Relaxed point defects in Sr3Al3TaSi2O14 (P321)

Each is one defect in a periodic cell, named by the atoms that it adds and removes. Nearby atoms may have rearranged, and its site needn't be the most stable one. Unless it was free, the lattice is the bulk crystal's, which may come from another functional.

One interstitial Ta atom (Al9O42Si6Sr9Ta4, charge +4, atomic moments summing to 0.8 μB), loosely relaxed in r2SCAN:
70
Lattice="8.2345 0 -5.0062 -4.1173 7.1313 -5.0062 4.1173 7.1313 5.0062" pbc="T T T"
Al 5.183 9.026 -7.583
Al 5.2 5.265 -7.505
Al 1.961 7.191 -7.526
O 4.879 3.677 -6.812
O 6.744 9.269 -6.737
O 4.033 8.761 -6.286
O 5.476 6.324 -6.125
O 2.681 6.396 -6.124
Sr 2.308 10.32 -5.454
Ta 4.174 7.227 -5.13
Sr 6.551 2.996 -5.004
Sr 2.3 4.094 -4.988
Ta -4.007 7.076 -4.999
Sr -0.507 7.135 -5.037
Sr 7.734 7.076 -5.021
Sr 6.442 11.107 -4.891
O 6.855 0.697 -3.956
O 4.105 2.509 -4.035
O 0.092 9.559 -3.979
O -2.676 7.886 -3.851
O 5.544 7.94 -3.944
O 8.229 9.362 -3.917
O 2.759 8.235 -3.752
O 8.203 12.594 -3.837
O 3.748 5.888 -3.636
O 1.006 5.85 -3.386
O 0.451 3.327 -3.265
O 8.747 3.385 -3.313
O 6.698 5.035 -3.272
O 9.209 5.943 -3.301
O -1.446 5.148 -3.242
O 4.946 13.095 -3.204
O 4.613 10.367 -3.123
O 2.554 11.73 -3.138
Si 8.226 4.811 -2.661
Al 2.269 6.809 -2.701
Si 0.024 4.779 -2.627
Al 5.118 5.47 -2.574
Si 4.131 11.879 -2.552
Al 1.049 1.831 -2.518
Ta 2.626 9.72 -2.469
Si 4.073 2.502 -2.44
Al 10.326 7.026 -2.441
Si -0.037 9.397 -2.402
Al 5.384 8.611 -2.327
Si 8.321 9.405 -2.316
Al 0.813 12.435 -2.32
O 1.088 8.271 -1.888
O 5.08 1.352 -1.812
O 2.604 2.226 -1.765
O 4.575 3.955 -1.814
O 9.251 8.207 -1.66
O 0.793 10.7 -1.714
O 6.838 9.278 -1.626
O 5.477 6.83 -1.458
O 3.901 8.828 -1.27
O -0.105 1.448 -1.242
O 1.57 13.502 -1.159
O 8.241 4.82 -1.051
O 2.794 6.277 -1.124
O 0.063 4.782 -1.034
O 4.015 11.749 -0.97
Sr 2.336 4.08 -0.025
Sr 7.662 7.243 0.032
Ta 4.091 7.071 0.082
Sr 2.292 10.207 0.529
O 4.253 5.458 1.049
O 5.525 7.94 1.094
O 2.814 7.913 1.219
O 3.177 5.957 3.528

One interstitial Si atom (Al9O42Si7Sr9Ta3, charge +4), loosely relaxed in r2SCAN:
70
Lattice="8.2345 0 -5.0062 -4.1173 7.1313 -5.0062 4.1173 7.1313 5.0062" pbc="T T T"
Al 4.408 8.92 -7.878
Al 2.114 7.093 -7.608
Al 4.743 5.184 -7.398
O 1.124 8.341 -6.809
O 4.344 3.733 -6.538
O 3.165 6.166 -6.495
O 5.697 6.491 -6.443
O 4.065 8.735 -6.203
Sr -0.431 7.225 -5.329
Sr 6.405 3.125 -5.126
Sr 2.375 10.245 -5.068
Sr 6.429 11.104 -5.115
Sr 2.411 3.96 -4.997
Ta 4.096 7.17 -4.979
Sr 7.878 7.151 -4.803
O 4.227 2.325 -4.026
O 4.196 5.516 -3.976
O 2.635 7.809 -3.961
O 0.092 9.496 -3.975
O 8.146 12.691 -3.953
O 5.534 7.879 -3.935
O 8.164 9.542 -3.902
O 7.195 0.975 -3.744
O -2.581 7.831 -3.718
O 8.825 3.394 -3.352
O 6.804 5.046 -3.325
O 9.273 5.921 -3.26
O 4.864 10.507 -3.253
O 5.067 13.122 -3.323
O 0.657 3.7 -3.16
O 2.686 11.945 -3.2
O -1.858 4.442 -2.905
O -0.333 6.464 -2.915
Si 8.269 4.781 -2.655
Al 5.24 5.303 -2.55
Al 5.258 8.939 -2.554
Si 4.23 11.876 -2.62
Al 1.122 2.046 -2.543
Si -1.644 7.354 -2.479
Al 1.118 12.319 -2.51
Si 4.241 2.378 -2.438
Si -0.339 4.787 -2.424
Si 0.135 9.496 -2.389
Si 8.165 9.457 -2.307
Al 2.524 7.639 -2.209
O 2.739 2.131 -1.789
O 4.765 3.783 -1.784
O -1.271 8.782 -1.77
O 9.231 8.354 -1.72
O 0.329 10.956 -1.697
O 1.198 8.554 -1.615
O 6.726 9.047 -1.638
O 3.888 8.583 -1.497
O 0.078 1.601 -1.183
O 2.801 6.253 -1.205
O 11.01 6.315 -1.238
O 5.539 6.411 -1.211
O 1.503 13.465 -1.222
O 8.253 4.737 -1.058
O 4.275 11.954 -1.014
O -0.048 4.809 -0.867
Sr 2.374 4.098 -0.067
Ta 4.184 7.083 0.032
Sr 7.648 7.141 -0.041
Sr 2.303 10.228 0.043
O 5.467 8.17 1.026
O 2.763 7.999 1.086
O 4.164 5.562 1.175
Al 2.016 7.2 2.438
Ta 4.155 7.021 4.785

One interstitial Si atom (Al9O42Si7Sr9Ta3, charge +3, atomic moments summing to 0.8 μB), loosely relaxed in r2SCAN:
70
Lattice="8.2345 0 -5.0062 -4.1173 7.1313 -5.0062 4.1173 7.1313 5.0062" pbc="T T T"
Al 4.38 8.937 -7.893
Al 2.113 7.095 -7.616
Al 4.724 5.198 -7.385
O 1.105 8.328 -6.812
O 4.338 3.737 -6.528
O 3.161 6.166 -6.514
O 5.697 6.502 -6.458
O 4.067 8.757 -6.223
Sr -0.437 7.207 -5.34
Sr 6.405 3.12 -5.134
Sr 2.39 10.186 -5.051
Sr 6.452 11.143 -5.129
Sr 2.423 4.005 -4.979
Ta 4.125 7.175 -4.983
Sr 7.886 7.163 -4.81
O 4.231 2.34 -4.021
O 2.569 7.761 -3.981
O 0.078 9.486 -3.972
O 8.175 12.702 -3.958
O 4.103 5.533 -3.859
O 5.575 7.855 -3.927
O 8.181 9.546 -3.889
O 7.161 1 -3.744
O -2.58 7.872 -3.726
O 8.826 3.413 -3.356
O 6.785 5.03 -3.322
O 4.89 10.5 -3.259
O 5.051 13.121 -3.319
O 0.647 3.711 -3.166
O 9.244 5.946 -3.247
O 2.685 11.903 -3.213
O -1.87 4.419 -2.882
O -0.365 6.462 -2.933
Si 8.255 4.791 -2.651
Al 5.27 8.923 -2.565
Si 4.226 11.857 -2.63
Al 1.117 2.05 -2.548
Al 5.225 5.299 -2.533
Si -1.658 7.38 -2.487
Al 1.114 12.322 -2.522
Si 4.244 2.385 -2.431
Si -0.352 4.791 -2.426
Si 0.155 9.485 -2.388
Si 8.172 9.456 -2.293
Al 2.524 7.596 -2.244
O 2.736 2.153 -1.797
O 4.786 3.769 -1.753
O -1.251 8.786 -1.757
O 9.24 8.357 -1.699
O 0.361 10.942 -1.697
O 1.214 8.534 -1.62
O 6.73 9.044 -1.631
O 3.889 8.559 -1.524
O 11.08 6.263 -1.296
O 1.54 13.493 -1.3
O 0.089 1.643 -1.173
O 2.764 6.26 -1.153
O 5.538 6.411 -1.201
O 8.248 4.745 -1.054
O 4.264 11.927 -1.022
O -0.046 4.825 -0.872
Sr 2.379 4.088 -0.062
Ta 4.172 7.081 0.03
Sr 7.633 7.142 -0.037
Sr 2.312 10.217 0.042
O 5.463 8.178 1.02
O 4.174 5.539 1.143
O 2.776 8.005 1.12
Al 2.033 7.188 2.471
Ta 4.199 7.048 4.791

O in place of one Sr atom (Al9O43Si6Sr8Ta3, charge +2, atomic moments summing to 1.7 μB), loosely relaxed in r2SCAN:
69
Lattice="8.2345 0 -5.0062 -4.1173 7.1313 -5.0062 4.1173 7.1313 5.0062" pbc="T T T"
Ta 4.177 7.3 -9.802
Al 5.229 5.277 -7.479
Al 1.92 7.188 -7.379
Al 5.214 9.079 -7.434
O 4.703 3.766 -6.689
O 0.999 8.464 -6.664
O 6.746 9.478 -6.662
O 2.83 6.25 -6.228
O 5.567 6.427 -6.194
O 4.036 8.764 -6.202
O -1.011 6.185 -5.638
Sr 2.305 10.181 -5.105
Sr 6.485 3.122 -4.966
Sr 7.662 7.096 -4.997
Ta 4.146 7.184 -5.016
Sr 2.492 4.109 -4.945
Sr 6.562 11.241 -4.899
O 4.169 2.369 -3.979
O 2.755 8.012 -3.878
O 8.284 9.451 -3.903
O -0.038 9.878 -3.949
O 8.292 12.691 -3.878
O 6.827 0.772 -3.828
O 4.118 5.593 -3.848
O 5.522 7.993 -3.841
O -2.671 7.967 -3.738
O 0.509 3.226 -3.397
O 0.997 5.765 -3.404
O 8.784 3.396 -3.27
O -1.53 4.822 -3.32
O 2.493 12.11 -3.346
O 6.801 5.037 -3.23
O 9.244 5.967 -3.209
O 4.912 13.209 -3.206
O 4.747 10.603 -2.989
Si 3.973 11.988 -2.755
Si -0.011 4.67 -2.747
Al 1.855 7.105 -2.686
Si 8.292 4.8 -2.576
Al 5.21 5.326 -2.514
Si 4.123 2.41 -2.368
Al 5.253 8.966 -2.41
Si 8.326 9.451 -2.297
Si -0.009 9.657 -2.29
O 2.59 2.228 -1.86
O 0.826 8.333 -1.885
O 4.653 3.843 -1.753
O 0.638 11.021 -1.711
O 9.316 8.291 -1.64
O 6.835 9.207 -1.637
O 2.651 6.358 -1.272
O 5.508 6.452 -1.203
O 0.044 1.625 -1.076
O -0.039 4.727 -1.135
O 8.348 4.8 -0.967
O 4.159 8.742 -1.043
O 3.733 12.078 -1.033
O 1.841 13.383 -1.009
Sr 2.16 4.024 -0.169
Ta 3.987 7.031 -0.1
Sr 7.555 7.203 0.014
Sr 2.294 10.073 0.073
O 3.924 5.307 0.951
O 2.792 7.948 1.158
O 5.351 7.379 1.561
Al 4.956 5.518 2.387
Al 2.141 7.109 2.536
Al 5.15 8.898 2.479
O 3.437 6.269 3.509

O in place of one Sr atom (Al9O43Si6Sr8Ta3, charge -2), loosely relaxed in r2SCAN:
69
Lattice="8.2345 0 -5.0062 -4.1173 7.1313 -5.0062 4.1173 7.1313 5.0062" pbc="T T T"
Al 1.99 7.109 -7.52
Al 5.185 9.055 -7.462
Al 5.135 5.27 -7.421
O 1.028 8.397 -6.781
O 6.74 9.337 -6.679
O 4.616 3.777 -6.608
O 2.789 6.292 -6.171
O 5.544 6.409 -6.154
O 4.066 8.746 -6.163
Sr 6.508 3.006 -4.985
Ta -3.949 7.132 -4.958
Ta 4.106 7.137 -4.998
Sr 7.646 7.148 -5.015
Sr 2.304 10.111 -5.048
Sr 6.55 11.286 -4.992
Sr 2.318 4.116 -4.94
O 4.15 2.387 -3.985
O 6.895 0.773 -3.888
O 8.248 9.532 -3.897
O 0.051 9.78 -3.917
O 4.061 5.553 -3.817
O 5.553 7.839 -3.809
O -2.744 8.039 -3.813
O 2.789 7.99 -3.804
O 8.069 12.732 -3.655
O 4.759 10.457 -3.42
O 0.512 3.322 -3.287
O 6.763 5.005 -3.296
O 0.944 5.855 -3.262
O 4.979 13.073 -3.263
O 8.846 3.448 -3.235
O 9.161 6.048 -3.244
O 2.606 11.915 -3.244
O -1.568 4.798 -3.125
Si 4.143 11.792 -2.659
Si -0.023 4.727 -2.612
Si 8.25 4.841 -2.615
Al 1.927 7.112 -2.552
Al 1.012 12.328 -2.579
Al 1.073 1.838 -2.496
Al 5.201 5.326 -2.509
Al 10.309 7.175 -2.454
Al 5.194 8.981 -2.528
Si 4.15 2.393 -2.378
Si -0.013 9.549 -2.354
Si 8.236 9.51 -2.298
O 2.623 2.316 -1.806
O 0.885 8.315 -1.76
O 4.725 3.809 -1.74
O 9.204 8.336 -1.66
O 6.735 9.261 -1.681
O 0.524 10.928 -1.614
O -0.074 1.594 -1.183
O 11.171 6.246 -1.239
O 2.744 6.314 -1.2
O 5.536 6.414 -1.181
O 4.03 8.716 -1.244
O 4.266 11.578 -1.1
O 0.031 4.739 -1.001
O 8.232 4.839 -1.018
O 1.695 12.991 -0.384
Sr 2.384 4.065 -0.03
Ta 4.092 7.17 -0.038
Sr 7.616 7.168 0.044
Sr 2.427 10.284 0.004
O 4.05 5.552 1.114
O 5.514 7.93 1.122
O 2.777 8.011 1.174
O 5.608 6.664 3.369

O in place of one Sr atom (Al9O43Si6Sr8Ta3, charge -4), loosely relaxed in r2SCAN:
69
Lattice="8.2345 0 -5.0062 -4.1173 7.1313 -5.0062 4.1173 7.1313 5.0062" pbc="T T T"
Al 1.994 7.155 -7.496
Al 5.191 8.971 -7.477
Al 4.898 5.369 -7.385
O 4.479 3.76 -6.667
O 3.231 6.142 -6.713
O 6.767 9.292 -6.736
O 4.059 8.769 -6.167
O 5.582 6.416 -6.106
Sr 7.673 7.157 -5.153
Sr 6.354 2.967 -5.06
Sr 6.482 11.204 -5.051
Sr 2.145 4.302 -5.003
Ta 4.06 7.159 -4.96
Sr 2.257 10.004 -5.034
O 2.091 7.049 -4.745
O 4.021 2.422 -3.98
O -0.034 9.805 -4.006
O 8.288 12.524 -4.034
O 6.806 0.76 -3.936
O 5.665 7.826 -3.889
O 8.189 9.494 -3.949
O 4.067 5.516 -3.838
O -2.843 7.851 -3.765
O 2.564 11.984 -3.355
O 0.418 3.267 -3.259
O 9.02 6.012 -3.273
O 3.38 8.335 -3.319
O 4.809 10.579 -3.312
O 8.922 3.402 -3.224
O 6.687 4.781 -3.231
O 4.884 13.187 -3.182
O -1.679 4.774 -3
O 0.869 5.761 -3.045
Al 1.997 7.148 -2.873
Si 8.204 4.744 -2.619
Al 4.989 8.911 -2.588
Si 4.056 11.877 -2.646
Si -0.136 4.642 -2.503
Al 5.153 5.297 -2.501
Al 10.161 7.144 -2.479
Si 4.067 2.415 -2.375
Si -0.004 9.56 -2.444
Si 8.095 9.496 -2.347
O 0.922 8.316 -1.975
O 5.17 1.363 -1.822
O 2.563 2.237 -1.766
O 4.557 3.84 -1.693
O 9.088 8.336 -1.695
O 6.61 9.218 -1.749
O 0.553 10.924 -1.695
O 2.76 6.427 -1.313
O 1.317 13.571 -1.348
O -0.149 1.55 -1.214
O 10.919 6.249 -1.195
O 5.476 6.424 -1.205
O 4.014 11.739 -1.069
O 8.19 4.773 -1.02
O 4.147 8.878 -0.96
O -0.055 4.578 -0.892
Sr 2.352 4.129 -0.094
Ta 4.013 7.205 -0.059
Sr 7.545 7.169 0.015
Ta 0.066 14.204 -0.028
Sr 2.315 10.31 0.098
O 3.951 5.574 1.144
O 5.486 7.792 1.208
O 2.648 7.975 1.16
Al 5.124 5.281 2.409
Al 5.142 8.903 2.509

O in place of one Sr atom (Al9O43Si6Sr8Ta3, charge +1, atomic moments summing to 0.9 μB), loosely relaxed in r2SCAN:
69
Lattice="8.2345 0 -5.0062 -4.1173 7.1313 -5.0062 4.1173 7.1313 5.0062" pbc="T T T"
Ta 4.195 7.218 -9.83
Al 5.208 5.274 -7.472
Al 1.908 7.192 -7.402
Al 5.193 9.042 -7.442
O 4.704 3.755 -6.676
O 6.723 9.371 -6.647
O 2.782 6.269 -6.205
O 5.536 6.426 -6.188
O 3.992 8.756 -6.217
O -1.018 6.218 -5.733
Sr 2.25 10.151 -5.058
Sr 6.522 3.094 -4.985
Sr 7.645 7.094 -4.991
Ta 4.118 7.185 -5.014
Sr 2.452 4.11 -4.933
Sr 6.552 11.191 -4.925
O 4.184 2.419 -3.986
O 6.825 0.734 -3.868
O 4.121 5.591 -3.856
O 5.514 8.019 -3.868
O 8.276 9.446 -3.893
O -0.048 9.785 -3.918
O 2.762 8.01 -3.838
O 8.235 12.653 -3.843
O -2.703 7.922 -3.736
O 0.482 3.259 -3.383
O 1.012 5.774 -3.366
O 8.808 3.386 -3.268
O -1.534 4.843 -3.272
O 2.474 12.071 -3.334
O 6.812 5.025 -3.245
O 9.256 5.957 -3.228
O 4.878 13.219 -3.199
O 4.766 10.62 -3.024
Si -0.014 4.695 -2.715
Si 3.962 11.983 -2.734
Si 8.302 4.793 -2.583
Al 1.892 7.089 -2.63
Al 1.059 1.825 -2.528
Al 5.223 5.352 -2.524
Si 4.133 2.457 -2.377
Al 5.241 8.978 -2.423
Si 8.321 9.448 -2.29
Si -0.036 9.547 -2.319
O 2.598 2.337 -1.856
O 0.831 8.267 -1.819
O 5.124 1.365 -1.694
O 4.681 3.876 -1.738
O 9.312 8.276 -1.652
O 0.588 10.917 -1.669
O 6.826 9.217 -1.642
O 5.537 6.529 -1.267
O 2.726 6.363 -1.243
O 0.04 1.56 -1.115
O 0.001 4.718 -1.101
O 4.125 8.814 -1.076
O 1.728 13.372 -1.075
O 8.347 4.801 -0.978
O 3.71 12.049 -1.035
Sr 2.265 4.09 -0.106
Ta 4.068 7.114 -0.076
Sr 7.581 7.213 0.006
Sr 2.286 10.106 0.093
O 4.025 5.436 0.997
O 2.805 7.973 1.166
O 5.473 7.642 1.342
Al 4.958 5.354 2.491
Al 2.153 7.1 2.52
O 3.385 6.195 3.508

O in place of one Sr atom (Al9O43Si6Sr8Ta3, charge -1, atomic moments summing to 0.9 μB), loosely relaxed in r2SCAN:
69
Lattice="8.2345 0 -5.0062 -4.1173 7.1313 -5.0062 4.1173 7.1313 5.0062" pbc="T T T"
Ta 4.149 7.232 -9.881
Al 1.922 7.124 -7.453
Al 5.157 5.281 -7.435
Al 5.21 9.069 -7.444
O 0.995 8.409 -6.725
O 6.765 9.356 -6.685
O 4.608 3.796 -6.634
O 2.846 6.275 -6.233
O 5.573 6.398 -6.155
O 4.085 8.743 -6.161
Sr 2.323 10.097 -5.084
Sr 6.468 3.09 -5.011
Sr 2.302 4.129 -4.974
Ta 4.139 7.132 -4.994
Sr 7.666 7.152 -5.021
Sr 6.538 11.279 -5.012
O 4.153 2.386 -3.971
O 8.245 9.53 -3.906
O 0.101 9.84 -3.893
O 6.851 0.815 -3.822
O 4.057 5.541 -3.827
O 5.565 7.831 -3.807
O -2.759 8.01 -3.775
O 2.8 7.979 -3.828
O 8.16 12.701 -3.768
O 4.786 10.464 -3.393
O 0.513 3.322 -3.306
O 6.751 4.983 -3.277
O 0.947 5.864 -3.291
O 9.152 6.04 -3.254
O 2.623 11.927 -3.331
O 4.978 13.089 -3.264
O 8.841 3.436 -3.245
O -1.554 4.816 -3.152
Si 4.137 11.801 -2.676
Al 1.016 12.212 -2.71
Si -0.014 4.735 -2.632
Si 8.249 4.83 -2.618
Al 1.93 7.114 -2.571
Al 1.062 1.849 -2.516
Al 5.185 5.321 -2.504
Al 10.283 7.17 -2.466
Al 5.211 8.974 -2.521
Si 4.125 2.398 -2.364
Si 8.236 9.515 -2.308
Si 0.02 9.558 -2.339
O 2.605 2.276 -1.791
O 0.905 8.317 -1.76
O 4.686 3.816 -1.729
O 9.214 8.355 -1.661
O 6.745 9.254 -1.672
O 0.566 10.938 -1.588
O 1.437 13.597 -1.544
O 2.74 6.326 -1.207
O 11.136 6.306 -1.195
O 5.526 6.408 -1.173
O 4.058 8.731 -1.219
O -0.028 1.606 -1.145
O 4.189 11.647 -1.104
O 0.037 4.736 -1.021
O 8.252 4.825 -1.021
O 1.788 13.004 -0.345
Sr 2.369 4.06 -0.045
Ta 4.081 7.168 -0.044
Sr 7.607 7.171 0.022
Sr 2.423 10.242 0.025
O 3.987 5.547 1.113
O 5.51 7.851 1.187
O 2.788 8.02 1.194

O in place of one Sr atom (Al9O43Si6Sr8Ta3, charge -3, atomic moments summing to 0.9 μB), loosely relaxed in r2SCAN:
69
Lattice="8.2345 0 -5.0062 -4.1173 7.1313 -5.0062 4.1173 7.1313 5.0062" pbc="T T T"
Al 1.972 7.135 -7.565
Al 5.175 9.002 -7.489
Al 4.917 5.35 -7.388
O 4.466 3.774 -6.657
O 6.745 9.308 -6.736
O 3.106 6.184 -6.567
O 5.55 6.391 -6.089
O 4.079 8.786 -6.143
Sr 6.395 2.973 -5.08
Sr 7.686 7.142 -5.133
Sr 2.224 10.054 -5.063
Sr 2.208 4.124 -5.02
Ta 4.115 7.183 -4.969
Sr 6.47 11.222 -5.049
O 2.109 7.438 -4.644
O 4.03 2.43 -4.007
O -0.023 9.795 -3.987
O 8.22 12.569 -3.963
O 6.818 0.789 -3.942
O 5.661 7.832 -3.887
O 8.204 9.498 -3.946
O 3.954 5.583 -3.803
O -2.839 7.856 -3.752
O 0.407 3.265 -3.288
O 8.86 3.408 -3.253
O 6.66 4.844 -3.291
O 9.019 6.024 -3.264
O 3.331 8.272 -3.274
O 4.8 10.52 -3.328
O 2.579 11.956 -3.329
O 4.925 13.119 -3.262
O 0.901 5.756 -3.174
O -1.673 4.795 -3.027
Al 1.97 7.103 -2.746
Si 4.085 11.842 -2.659
Si -0.115 4.664 -2.562
Si 8.166 4.765 -2.643
Al 5.041 8.904 -2.561
Al 1.023 12.379 -2.572
Al 5.12 5.296 -2.523
Al 10.171 7.145 -2.47
Si 4.063 2.393 -2.402
Si -0.015 9.551 -2.425
Si 8.125 9.495 -2.348
O 0.887 8.292 -1.925
O 5.117 1.294 -1.85
O 2.557 2.257 -1.794
O 4.589 3.812 -1.728
O 9.122 8.354 -1.688
O 6.643 9.193 -1.738
O 0.555 10.905 -1.668
O 1.327 13.539 -1.321
O -0.12 1.557 -1.205
O 10.935 6.254 -1.191
O 2.712 6.382 -1.238
O 5.455 6.419 -1.228
O 4.096 11.725 -1.079
O -0.018 4.639 -0.952
O 8.142 4.774 -1.045
O 4.14 8.841 -0.997
Sr 2.351 4.099 -0.079
Sr 7.553 7.144 -0.008
Ta 4.026 7.175 -0.032
Ta 0.081 14.214 -0.028
Sr 2.346 10.29 0.077
O 3.991 5.556 1.147
O 5.498 7.806 1.191
O 2.68 7.972 1.178
Al 5.138 8.913 2.494

O in place of one Al atom (Al8O43Si6Sr9Ta3, charge +1), loosely relaxed in r2SCAN:
69
Lattice="8.2345 0 -5.0062 -4.1173 7.1313 -5.0062 4.1173 7.1313 5.0062" pbc="T T T"
Al 5.189 5.215 -7.578
Al 1.965 7.141 -7.481
Al 5.13 8.971 -7.488
O 4.674 3.77 -6.699
O 0.926 8.333 -6.671
O 6.684 9.343 -6.732
O 5.604 6.326 -6.245
O 2.763 6.321 -6.135
O 4.041 8.676 -6.119
Ta 4.277 6.985 -5.101
Ta 8.208 0.006 -4.992
Sr 6.454 3.052 -4.995
Sr 2.297 4.084 -5
Sr -0.61 7.125 -4.97
Sr 7.75 7.165 -5.043
Sr 2.342 10.175 -4.999
Sr 6.462 11.231 -5.014
O 8.188 9.548 -3.954
O 4.107 2.358 -3.927
O 4.121 5.469 -3.892
O 0.067 9.491 -3.898
O 6.858 0.852 -3.802
O -2.737 7.851 -3.786
O 5.497 7.857 -3.838
O 8.152 12.661 -3.835
O 0.923 5.742 -3.616
O 2.847 7.803 -3.397
O 0.534 3.238 -3.301
O 8.75 3.335 -3.298
O -1.501 4.876 -3.309
O 6.74 4.982 -3.309
O 9.18 5.91 -3.311
O 4.618 10.464 -3.322
O 2.576 12.095 -3.321
O 5.028 13.068 -3.261
Si 0.034 4.698 -2.734
Si 8.222 4.748 -2.65
Si 4.067 11.873 -2.656
Al 5.195 5.297 -2.506
O 2.117 7.107 -2.52
Al 10.218 7.118 -2.526
Al 5.182 8.981 -2.52
Al 1.081 1.839 -2.396
Si 8.213 9.515 -2.361
Si 4.12 2.389 -2.329
Si -0.019 9.571 -2.296
O 9.145 8.304 -1.755
O 2.631 2.209 -1.65
O 4.688 3.801 -1.693
O 6.723 9.302 -1.712
O 0.433 11.046 -1.712
O 2.84 6.415 -1.634
O 0.919 8.554 -1.448
O 10.974 6.305 -1.176
O 5.505 6.412 -1.182
O 1.373 13.625 -1.248
O -0.101 1.628 -1.133
O 0.126 4.817 -1.135
O 8.208 4.753 -1.051
O 4.107 8.769 -1.142
O 4.045 11.848 -1.066
Sr 2.294 10.166 -0.052
Sr 7.727 7.116 -0.013
Sr 2.342 4.066 0.056
Ta 4.272 7.273 0.077
O 4.032 5.582 1.086
O 2.742 7.922 1.102
O 5.598 7.882 1.248
Al 5.133 5.349 2.464

O in place of one Al atom (Al8O43Si6Sr9Ta3, charge +3), loosely relaxed in r2SCAN:
69
Lattice="8.2345 0 -5.0062 -4.1173 7.1313 -5.0062 4.1173 7.1313 5.0062" pbc="T T T"
Al 5.257 5.185 -7.625
Al 5.117 8.944 -7.585
Al 1.928 7.179 -7.549
O 6.671 9.386 -6.842
O 1.028 8.38 -6.633
O 2.674 6.182 -6.255
O 5.586 6.277 -6.262
O 4.025 8.558 -6.267
Ta 4.098 6.881 -5.277
Sr 6.421 2.998 -4.962
Sr 2.341 3.928 -5.03
Sr -0.632 7.147 -5.045
Sr 2.452 10.158 -5.012
Sr 6.442 11.226 -5.031
Sr 7.642 7.067 -4.933
O 8.09 9.433 -4.014
O 4.105 2.328 -3.893
O 4.044 5.478 -3.931
O -2.698 7.85 -3.874
O 0.2 9.361 -3.903
O 8.289 12.599 -3.944
O 6.9 0.805 -3.848
O 5.294 7.993 -3.834
O 3.789 8.133 -3.652
O 8.644 3.304 -3.321
O -1.342 4.936 -3.265
O 6.699 5.063 -3.307
O 9.187 5.85 -3.312
O 2.577 12.055 -3.305
O 4.917 13.189 -3.276
O 0.784 3.402 -3.154
O 1.023 6.03 -3.222
O 4.745 10.599 -3.226
Si 8.179 4.732 -2.661
Si 4.064 11.955 -2.609
Si 0.078 4.702 -2.517
Al 5.118 5.285 -2.542
Al 10.198 7.072 -2.526
Al 1.147 1.832 -2.355
O 1.932 6.876 -2.386
Al 5.062 9.084 -2.4
Si 8.184 9.439 -2.413
Si 4.151 2.377 -2.292
Si -0.008 9.503 -2.326
O 9.091 8.234 -1.777
O 8.83 10.832 -1.816
O 4.67 3.812 -1.681
O 6.697 9.237 -1.728
O 0.511 10.942 -1.737
O 2.695 2.103 -1.573
O 0.841 8.369 -1.459
O 2.479 6.229 -1.423
O 5.263 6.508 -1.296
O 1.395 13.633 -1.314
O -0.11 1.634 -1.173
O 11.005 6.259 -1.209
O 8.166 4.733 -1.06
O 4.031 8.887 -1.011
O 4.062 11.95 -1.005
O 0.101 4.821 -0.946
Sr 7.637 7.091 -0.055
Sr 2.251 10.221 -0.02
Ta 4.2 7.314 0.128
Sr 2.374 3.973 0.157
O 4.025 5.605 1.113
O 2.676 7.952 1.12
O 5.569 7.941 1.226
Al 5.141 5.305 2.46
Ta 4.11 7.118 4.958

O in place of one Al atom (Al8O43Si6Sr9Ta3, charge -1), loosely relaxed in r2SCAN:
69
Lattice="8.2345 0 -5.0062 -4.1173 7.1313 -5.0062 4.1173 7.1313 5.0062" pbc="T T T"
Al 5.225 5.344 -7.484
Al 2.03 7.146 -7.483
Al 5.168 8.924 -7.498
O 6.669 9.485 -6.763
O 4.733 3.804 -6.695
O 0.893 8.276 -6.706
O 5.58 6.609 -6.347
O 3.93 8.719 -6.297
O 2.809 6.218 -6.227
Sr 7.676 7.164 -5.079
Sr 2.405 4.098 -4.995
Ta 4.048 7.213 -4.96
Sr 2.349 10.203 -5.008
Sr 6.492 11.268 -4.997
Sr 6.459 3.015 -4.939
Sr -0.489 7.146 -4.861
O 4.086 2.297 -3.967
O 2.85 8.139 -3.964
O 4.138 5.499 -3.948
O 5.574 7.897 -3.851
O -2.672 7.977 -3.934
O 0.038 9.512 -3.888
O 8.197 9.603 -3.925
O 8.292 12.688 -3.882
O 6.902 0.818 -3.847
O 0.517 3.217 -3.332
O 8.735 3.322 -3.291
O 6.727 4.942 -3.28
O -1.416 4.98 -3.265
O 9.151 5.916 -3.3
O 4.716 10.535 -3.257
O 2.644 12.139 -3.299
O 5.06 13.114 -3.299
O 1.194 5.641 -3.136
Si 0 4.559 -2.566
Si 8.218 4.731 -2.645
Al 5.148 5.268 -2.554
Si 4.133 11.935 -2.628
Al 10.198 7.119 -2.521
Al 5.168 8.978 -2.535
Si 4.099 2.335 -2.368
Si 8.223 9.55 -2.338
Si 0.007 9.606 -2.276
O 1.674 6.554 -2.015
O 4.691 3.735 -1.766
O 2.597 2.161 -1.727
O 9.131 8.311 -1.739
O 6.723 9.332 -1.693
O 0.524 11.081 -1.72
O 0.861 8.581 -1.414
O 2.767 5.938 -1.27
O 1.448 13.691 -1.294
O -0.15 1.598 -1.227
O 11.031 6.291 -1.22
O 5.475 6.361 -1.221
O 4.058 8.693 -1.196
O -0.026 4.576 -0.984
O 8.242 4.776 -1.044
O 4.124 11.951 -1.025
Ta 4.088 7.136 -0.052
Sr 2.271 10.14 -0.072
Ta 0.027 0.016 -0.024
Sr 7.612 7.096 -0.029
Sr 2.349 3.908 0.136
O 4.054 5.512 1.091
O 5.474 7.79 1.15
O 2.693 7.906 1.09
Al 5.183 5.39 2.442
Al 5.173 8.862 2.519
